Relaxed structures from a DFT study of isobutane adsorbed on hydroxylated α-Al2O3(0001), with 15.3 bridging OH per nm²

They can include metastable forms and reference structures, such as a clean host or a free molecule. Learned potentials proposed many of the starting structures, and made any amorphous part.

The free adsorbate (C4H10), relaxed in r2SCAN+rVV10:
14
C4H10
C 1.417 0.13 0.286
C 0.069 -0.093 -0.394
C -0.673 -1.262 0.246
C -0.776 1.176 -0.349
H 1.967 0.949 -0.18
H 1.274 0.381 1.341
H 2.04 -0.766 0.238
H 0.255 -0.342 -1.446
H -0.085 -2.181 0.197
H -1.629 -1.445 -0.248
H -0.877 -1.053 1.3
H -0.264 2.013 -0.826
H -0.984 1.459 0.687
H -1.735 1.034 -0.853

A slab (Al49C4H31O84), relaxed in r2SCAN+rVV10 with the first 35 atoms held:
168
Lattice="12.5758 0 0 -6.2879 10.891 0 0 0 28" pbc="T T F"
Al 0.001 0 5
Al 8.085 1.556 5
Al 3.594 3.112 5
Al -0.897 4.668 5
Al 7.187 6.224 5
Al 2.696 7.78 5
Al -1.796 9.335 5
O 11.002 0.59 5.137
O 1.299 1.069 5.137
O 3.871 1.453 5.137
O 6.511 2.146 5.137
O 9.383 2.625 5.137
O -0.621 3.009 5.137
O 2.019 3.702 5.137
O 4.892 4.181 5.137
O 7.464 4.565 5.137
O -2.472 5.258 5.137
O 0.401 5.737 5.137
O 2.972 6.121 5.137
O 5.612 6.814 5.137
O -4.091 7.293 5.137
O -1.519 7.677 5.137
O 1.121 8.369 5.137
O 3.994 8.848 5.137
O 6.565 9.233 5.137
O -3.37 9.925 5.137
O -0.498 10.404 5.137
O 2.074 10.789 5.137
Al 5.391 1.038 6.002
Al 0.899 2.594 6.002
Al 8.984 4.149 6.002
Al 4.492 5.705 6.002
Al 0.001 7.261 6.002
Al -4.49 8.817 6.002
Al 3.594 10.373 6.002
Al 2.696 0.519 6.281
Al 10.78 2.075 6.281
Al 6.289 3.631 6.281
Al 1.797 5.187 6.281
Al -2.694 6.743 6.281
Al 5.39 8.299 6.281
Al 0.899 9.854 6.281
O 4.275 0.066 7.281
O 6.789 0.559 7.278
O 9.597 0.933 7.279
O -0.216 1.621 7.28
O 2.297 2.115 7.278
O 5.106 2.489 7.279
O 7.868 3.177 7.281
O 10.382 3.671 7.278
O 0.615 4.045 7.279
O 3.377 4.733 7.28
O 5.891 5.227 7.278
O 8.699 5.601 7.279
O -1.115 6.289 7.281
O 1.399 6.783 7.278
O 4.208 7.156 7.279
O 6.97 7.845 7.28
O -3.092 8.339 7.278
O -0.283 8.712 7.279
O 2.478 9.4 7.28
O 4.992 9.894 7.278
O -4.775 10.268 7.279
Al 7.188 6.223 8.15
Al 8.085 1.555 8.151
Al 3.595 3.111 8.151
Al -0.897 4.666 8.151
Al 2.696 7.778 8.151
Al -1.795 9.334 8.151
Al -6.287 10.89 8.151
Al 5.387 1.038 8.612
Al 0.896 2.594 8.611
Al 8.98 4.15 8.611
Al 4.489 5.706 8.611
Al -0.003 7.262 8.612
Al -4.494 8.819 8.611
Al 3.59 10.373 8.611
O 8.36 0.12 9.463
O 11.186 0.478 9.467
O 1.112 0.965 9.466
O 3.868 1.677 9.464
O 6.693 2.033 9.468
O 9.196 2.52 9.465
O -0.623 3.233 9.462
O 2.203 3.59 9.468
O 4.705 4.076 9.466
O 7.462 4.789 9.465
O -2.29 5.145 9.47
O 0.213 5.632 9.466
O 2.97 6.344 9.463
O 5.796 6.703 9.466
O 8.298 7.19 9.464
O -1.521 7.9 9.464
O 1.304 8.257 9.468
O 3.806 8.744 9.466
O 6.563 9.456 9.464
O -3.187 9.813 9.469
O -0.684 10.3 9.467
Al 2.696 0.518 10.387
Al 10.78 2.072 10.384
Al 6.287 3.629 10.388
Al 1.798 5.185 10.387
Al -2.694 6.742 10.386
Al 5.39 8.298 10.387
Al 0.899 9.853 10.387
Al 12.554 0.02 10.723
Al 8.063 1.574 10.722
Al 3.57 3.132 10.722
Al -0.92 4.688 10.723
Al 7.161 6.245 10.718
Al 2.672 7.8 10.723
Al -1.818 9.357 10.723
O 6.94 0.443 11.613
O 9.605 1.101 11.568
O -0.422 1.542 11.629
O 2.445 1.999 11.61
H 0.331 2.156 11.649
O 5.11 2.656 11.571
O 7.66 3.096 11.623
O -2.042 3.552 11.607
H 8.409 3.715 11.633
O 0.621 4.211 11.568
O 3.17 4.653 11.628
O 6.038 5.112 11.607
H 3.924 5.268 11.648
O 8.702 5.778 11.573
O -1.322 6.208 11.629
O 1.548 6.667 11.61
O 4.214 7.323 11.567
O 6.763 7.765 11.629
O -2.939 8.222 11.615
H 7.513 8.383 11.65
O -0.277 8.879 11.568
O 2.272 9.322 11.628
O 5.14 9.779 11.609
H 3.026 9.936 11.649
O -4.769 10.433 11.567
O -2.22 10.877 11.629
H 4.82 0.602 11.653
H -0.568 6.822 11.651
H 7.341 0.151 12.435
H 2.84 1.715 12.437
H -1.644 3.254 12.429
H 6.421 4.846 12.446
H 1.943 6.382 12.437
H -2.527 7.932 12.433
H 5.529 9.498 12.439
H 9.773 1.358 12.474
H 5.27 2.931 12.473
H 0.789 4.469 12.474
H 8.84 6.096 12.465
H 4.382 7.578 12.474
H -0.109 9.137 12.474
H -4.6 10.689 12.473
H 9.153 4.304 13.511
H 8.664 2.041 14.348
H 6.875 3.767 14.339
C 8.989 4.168 14.582
H 7.252 5.485 14.585
H 10.358 2.474 14.666
C 9.318 2.716 14.908
C 7.522 4.466 14.877
H -1.62 4.956 15.064
H -2.899 6.17 15.081
C -2.667 5.13 15.325
H 7.306 4.363 15.945
H 9.177 2.508 15.974
H -2.769 5.014 16.409

A slab (Al49C4H31O84), relaxed in r2SCAN+rVV10 with the first 35 atoms held:
168
Lattice="12.5758 0 0 -6.2879 10.891 0 0 0 28" pbc="T T F"
Al 0.001 0 5
Al 8.085 1.556 5
Al 3.594 3.112 5
Al -0.897 4.668 5
Al 7.187 6.224 5
Al 2.696 7.78 5
Al -1.796 9.335 5
O 11.002 0.59 5.137
O 1.299 1.069 5.137
O 3.871 1.453 5.137
O 6.511 2.146 5.137
O 9.383 2.625 5.137
O -0.621 3.009 5.137
O 2.019 3.702 5.137
O 4.892 4.181 5.137
O 7.464 4.565 5.137
O -2.472 5.258 5.137
O 0.401 5.737 5.137
O 2.972 6.121 5.137
O 5.612 6.814 5.137
O -4.091 7.293 5.137
O -1.519 7.677 5.137
O 1.121 8.369 5.137
O 3.994 8.848 5.137
O 6.565 9.233 5.137
O -3.37 9.925 5.137
O -0.498 10.404 5.137
O 2.074 10.789 5.137
Al 5.391 1.038 6.002
Al 0.899 2.594 6.002
Al 8.984 4.149 6.002
Al 4.492 5.705 6.002
Al 0.001 7.261 6.002
Al -4.49 8.817 6.002
Al 3.594 10.373 6.002
Al 2.696 0.519 6.281
Al 10.78 2.075 6.281
Al 6.289 3.631 6.281
Al 1.797 5.187 6.281
Al -2.694 6.742 6.281
Al 5.39 8.298 6.281
Al 0.899 9.854 6.281
O 4.275 0.066 7.281
O 6.788 0.559 7.278
O 9.597 0.933 7.279
O -0.216 1.621 7.28
O 2.297 2.115 7.278
O 5.106 2.489 7.279
O 7.868 3.177 7.281
O 10.382 3.67 7.278
O 0.615 4.045 7.279
O 3.377 4.733 7.281
O 5.89 5.227 7.279
O 8.699 5.6 7.279
O -1.114 6.288 7.28
O 1.399 6.782 7.279
O 4.208 7.156 7.279
O 6.97 7.845 7.28
O -3.093 8.338 7.278
O -0.283 8.712 7.278
O 2.478 9.4 7.28
O 4.992 9.894 7.278
O -4.775 10.268 7.279
Al 0.001 -0.001 8.149
Al -1.795 9.333 8.15
Al 8.085 1.554 8.152
Al 3.594 3.11 8.152
Al -0.897 4.666 8.151
Al 7.187 6.222 8.151
Al 2.696 7.778 8.151
Al 5.387 1.038 8.612
Al 0.896 2.595 8.612
Al 8.98 4.15 8.611
Al 4.489 5.706 8.612
Al -0.002 7.261 8.611
Al -4.494 8.818 8.611
Al 3.59 10.374 8.611
O 8.359 0.121 9.464
O 11.185 0.478 9.466
O 1.112 0.965 9.465
O 3.868 1.676 9.465
O 6.694 2.034 9.469
O 9.196 2.52 9.466
O -0.623 3.232 9.464
O 2.203 3.589 9.469
O 4.705 4.076 9.467
O 7.461 4.788 9.464
O -2.289 5.145 9.467
O 0.214 5.632 9.466
O 2.97 6.344 9.464
O 5.796 6.701 9.469
O 8.297 7.187 9.464
O -1.52 7.9 9.46
O 1.304 8.257 9.468
O 3.806 8.744 9.466
O 6.563 9.456 9.463
O -3.188 9.814 9.468
O -0.684 10.299 9.466
Al 2.694 0.517 10.388
Al 10.78 2.074 10.387
Al 6.289 3.63 10.388
Al 1.798 5.185 10.388
Al -2.694 6.74 10.383
Al 5.389 8.297 10.386
Al 0.9 9.852 10.388
Al 12.552 0.021 10.718
Al 8.062 1.576 10.723
Al 3.571 3.131 10.724
Al -0.921 4.688 10.723
Al 7.165 6.244 10.724
Al 2.672 7.799 10.723
Al -1.817 9.354 10.719
O 6.937 0.443 11.611
O 9.603 1.099 11.567
O -0.424 1.541 11.628
O 2.448 1.997 11.614
O 5.112 2.655 11.569
O 7.661 3.098 11.629
O -2.046 3.555 11.609
O 0.621 4.21 11.568
O 3.17 4.653 11.629
O 6.04 5.112 11.612
O 8.706 5.768 11.568
O -1.322 6.21 11.628
O 1.548 6.666 11.61
O 4.214 7.323 11.568
O 6.764 7.769 11.63
O -2.945 8.22 11.595
H 7.516 8.386 11.646
O -0.278 8.878 11.569
O 2.271 9.32 11.629
O 5.138 9.779 11.607
H 3.024 9.936 11.65
O -4.774 10.44 11.572
O -2.219 10.874 11.629
H 4.823 0.597 11.651
H 0.328 2.157 11.651
H 8.414 3.713 11.651
H 3.923 5.268 11.651
H -0.57 6.825 11.651
H 7.331 0.158 12.438
H 2.85 1.709 12.437
H -1.653 3.271 12.438
H 6.439 4.825 12.437
H 1.943 6.381 12.438
H -2.567 7.923 12.426
H 5.532 9.494 12.434
H 9.773 1.354 12.474
H 5.28 2.916 12.474
H 0.789 4.467 12.474
H 8.879 6.022 12.475
H 4.38 7.583 12.474
H -0.115 9.139 12.475
H -4.645 10.738 12.472
H -3.192 9.624 13.721
H 8.036 7.565 14.018
H -5.623 9.802 14.29
H -2.865 7.289 14.554
C -3.54 9.355 14.724
C -3.784 7.849 14.756
H 1.578 0.299 14.908
C -4.841 10.107 14.992
H -1.522 9.238 15.524
H -4.14 7.536 15.743
C -2.461 9.761 15.722
H -2.263 10.835 15.679
H -5.21 9.898 16.001
H -2.766 9.518 16.744

A slab (Al49C4H31O84), relaxed in r2SCAN+rVV10 with the first 35 atoms held:
168
Lattice="12.5758 0 0 -6.2879 10.891 0 0 0 28" pbc="T T F"
Al 0.001 0 5
Al 8.085 1.556 5
Al 3.594 3.112 5
Al -0.897 4.668 5
Al 7.187 6.224 5
Al 2.696 7.78 5
Al -1.796 9.335 5
O 11.002 0.59 5.137
O 1.299 1.069 5.137
O 3.871 1.453 5.137
O 6.511 2.146 5.137
O 9.383 2.625 5.137
O -0.621 3.009 5.137
O 2.019 3.702 5.137
O 4.892 4.181 5.137
O 7.464 4.565 5.137
O -2.472 5.258 5.137
O 0.401 5.737 5.137
O 2.972 6.121 5.137
O 5.612 6.814 5.137
O -4.091 7.293 5.137
O -1.519 7.677 5.137
O 1.121 8.369 5.137
O 3.994 8.848 5.137
O 6.565 9.233 5.137
O -3.37 9.925 5.137
O -0.498 10.404 5.137
O 2.074 10.789 5.137
Al 5.391 1.038 6.002
Al 0.899 2.594 6.002
Al 8.984 4.149 6.002
Al 4.492 5.705 6.002
Al 0.001 7.261 6.002
Al -4.49 8.817 6.002
Al 3.594 10.373 6.002
Al 2.696 0.519 6.281
Al 10.78 2.075 6.281
Al 6.289 3.631 6.281
Al 1.797 5.187 6.281
Al -2.694 6.742 6.281
Al 5.39 8.299 6.281
Al 0.899 9.854 6.28
O 4.275 0.066 7.28
O 6.789 0.56 7.278
O 9.598 0.933 7.279
O -0.216 1.621 7.281
O 2.297 2.115 7.278
O 5.106 2.489 7.279
O 7.868 3.177 7.281
O 10.382 3.671 7.279
O 0.615 4.045 7.279
O 3.377 4.733 7.281
O 5.891 5.227 7.279
O 8.7 5.601 7.279
O -1.114 6.288 7.28
O 1.399 6.782 7.278
O 4.208 7.156 7.279
O 6.97 7.845 7.281
O -3.093 8.338 7.277
O -0.283 8.712 7.278
O 2.479 9.401 7.28
O 4.992 9.894 7.278
O -4.775 10.268 7.279
Al -1.795 9.334 8.149
Al 8.086 1.555 8.152
Al 3.594 3.111 8.151
Al -0.897 4.666 8.151
Al 7.188 6.222 8.152
Al 2.696 7.778 8.151
Al -6.287 10.89 8.151
Al 5.387 1.039 8.61
Al 0.895 2.595 8.611
Al 8.98 4.15 8.612
Al 4.489 5.706 8.612
Al -0.003 7.261 8.611
Al -4.494 8.817 8.611
Al 3.591 10.373 8.612
O 8.36 0.12 9.463
O 11.185 0.478 9.468
O 1.112 0.965 9.466
O 3.868 1.677 9.463
O 6.694 2.034 9.469
O 9.196 2.52 9.468
O -0.623 3.232 9.464
O 2.203 3.59 9.468
O 4.705 4.076 9.467
O 7.462 4.788 9.465
O -2.289 5.146 9.469
O 0.214 5.632 9.466
O 2.971 6.344 9.464
O 5.796 6.701 9.469
O 8.298 7.188 9.467
O -1.523 7.899 9.46
O 1.306 8.256 9.465
O 3.808 8.743 9.466
O 6.564 9.456 9.464
O -3.188 9.814 9.466
O -0.685 10.3 9.462
Al 2.695 0.518 10.384
Al 10.78 2.073 10.388
Al 6.29 3.629 10.387
Al 1.797 5.185 10.387
Al -2.693 6.742 10.389
Al 5.391 8.297 10.387
Al 0.899 9.852 10.384
Al 12.554 0.02 10.722
Al 8.061 1.574 10.725
Al 3.571 3.133 10.722
Al -0.921 4.687 10.723
Al 7.165 6.244 10.724
Al 2.674 7.799 10.721
Al -1.818 9.354 10.717
O 6.934 0.441 11.608
H 4.824 0.607 11.634
O 9.603 1.097 11.568
O -0.423 1.541 11.629
O 2.447 1.999 11.61
O 5.112 2.654 11.569
O 7.661 3.095 11.631
O -2.046 3.555 11.61
O 0.621 4.211 11.568
O 3.17 4.653 11.629
O 6.041 5.11 11.611
H 3.924 5.268 11.65
O 8.707 5.769 11.57
O -1.319 6.21 11.627
O 1.549 6.667 11.613
H -0.567 6.825 11.643
O 4.215 7.322 11.568
O 6.764 7.765 11.63
O -2.94 8.226 11.611
O -0.274 8.874 11.554
O 2.272 9.319 11.626
O 5.142 9.778 11.611
O -4.768 10.435 11.569
O -2.216 10.88 11.621
H 0.329 2.157 11.65
H 8.415 3.709 11.653
H 7.518 8.38 11.65
H 3.023 9.937 11.651
H 7.31 0.155 12.444
H 2.844 1.715 12.436
H -1.652 3.27 12.438
H 6.439 4.824 12.437
H 1.952 6.377 12.435
H -2.546 7.949 12.442
H 5.539 9.492 12.437
H 9.771 1.348 12.476
H 5.278 2.916 12.474
H 0.787 4.471 12.474
H 8.876 6.032 12.475
H 4.382 7.582 12.473
H -0.106 9.128 12.46
H -4.605 10.702 12.473
H -1.245 10.221 13.774
H -0.94 7.747 14.097
H 1.103 9.346 14.118
H 7.2 0.08 14.796
H -2.49 8.308 14.751
C -0.942 9.833 14.755
C -1.404 8.381 14.858
C 0.577 9.933 14.88
H 4.967 0.85 15.724
H -2.713 10.652 15.712
H -1.142 7.963 15.835
C -1.626 10.696 15.81
H 0.905 9.562 15.856
H -1.368 10.354 16.817
